Relaxed crystal structures

PrZn3P3 (P63/mmc), relaxed in PBE:
{"group": "P6_3/mmc", "cell": {"a": 4.057, "c": 20.178}, "sites": [["Pr", "2a", 0, 0, 0], ["Zn", "2c", "1/3", "2/3", 0.25], ["Zn", "4f", "1/3", "2/3", 0.6299], ["P", "2d", "1/3", "2/3", 0.75], ["P", "4f", "1/3", "2/3", 0.0887]]}

Ba2ZnP2 (Ibam), relaxed in PBE:
{"group": "Ibam", "cell": {"a": 13.215, "b": 6.799, "c": 6.42}, "sites": [["Ba", "8j", 0.3605, 0.1943, 0], ["Zn", "4a", 0, 0, 0.25], ["P", "8j", 0.1056, 0.1992, 0]]}

Cs2NiP2 (Cmcm), relaxed in PBE:
{"group": "Cmcm", "cell": {"a": 7.017, "b": 14.839, "c": 5.953}, "sites": [["Cs", "4c", 0, 0.4145, 0.25], ["Cs", "4c", 0, 0.789, 0.25], ["Ni", "4a", 0, 0, 0], ["P", "8g", 0.1558, 0.0877, 0.25]]}
